Relaxed crystal structures

Gd2Ni2O5 (P4/mmm), relaxed in r2SCAN:
{"group": "P4/mmm", "cell": {"a": 3.858, "c": 6.797}, "sites": [["Gd", "1a", 0, 0, 0], ["Gd", "1b", 0, 0, 0.5], ["Ni", "2h", 0.5, 0.5, 0.2807], ["O", "1c", 0.5, 0.5, 0], ["O", "4i", 0, 0.5, 0.2807]]}

Gd2Ni2O5 (C2/c), relaxed in r2SCAN:
{"group": "C2/c", "cell": {"a": 7.571, "b": 7.737, "c": 7.363, "beta": 99.14}, "sites": [["Gd", "8f", 0.2559, 0.2196, 0.2516], ["Ni", "4a", 0, 0, 0], ["Ni", "4b", 0, 0.5, 0], ["O", "4e", 0, 0.066, 0.25], ["O", "8f", 0.2762, -0.054, 0.0585], ["O", "8f", 1.0466, 0.2669, 0.9547]]}

Ba3Gd2O7 (I4/mmm), relaxed in r2SCAN:
{"group": "I4/mmm", "cell": {"a": 4.403, "c": 22.027}, "sites": [["Ba", "2a", 0, 0, 0], ["Ba", "4e", 0, 0, 0.1847], ["Gd", "4e", 0, 0, 0.4002], ["O", "2b", 0, 0, 0.5], ["O", "4e", 0, 0, 0.2999], ["O", "8g", 0, 0.5, 0.0982]]}

Ba3Gd2O7 (C2/m), relaxed in r2SCAN:
{"group": "C2/m", "cell": {"a": 22.739, "b": 4.562, "c": 8.613, "beta": 98.29}, "sites": [["Ba", "2b", 0, 0.5, 0], ["Ba", "2d", 0, 0.5, 0.5], ["Ba", "4i", 0.6774, 0, 0.0757], ["Ba", "4i", 0.6846, 0, 0.5798], ["Gd", "4i", 0.0968, 0, 0.2962], ["Gd", "4i", 0.0906, 0, 0.7776], ["O", "4i", 0.0009, 0, 0.3168], ["O", "4i", 0.0852, 0, 0.0325], ["O", "4i", 0.1366, 0, 0.5607], ["O", "4i", 0.5988, 0, 0.2999], ["O", "4i", 0.6052, 0, 0.7889], ["O", "4i", 0.241, 0, 0.1393], ["O", "4i", 0.2044, 0, 0.2695]]}
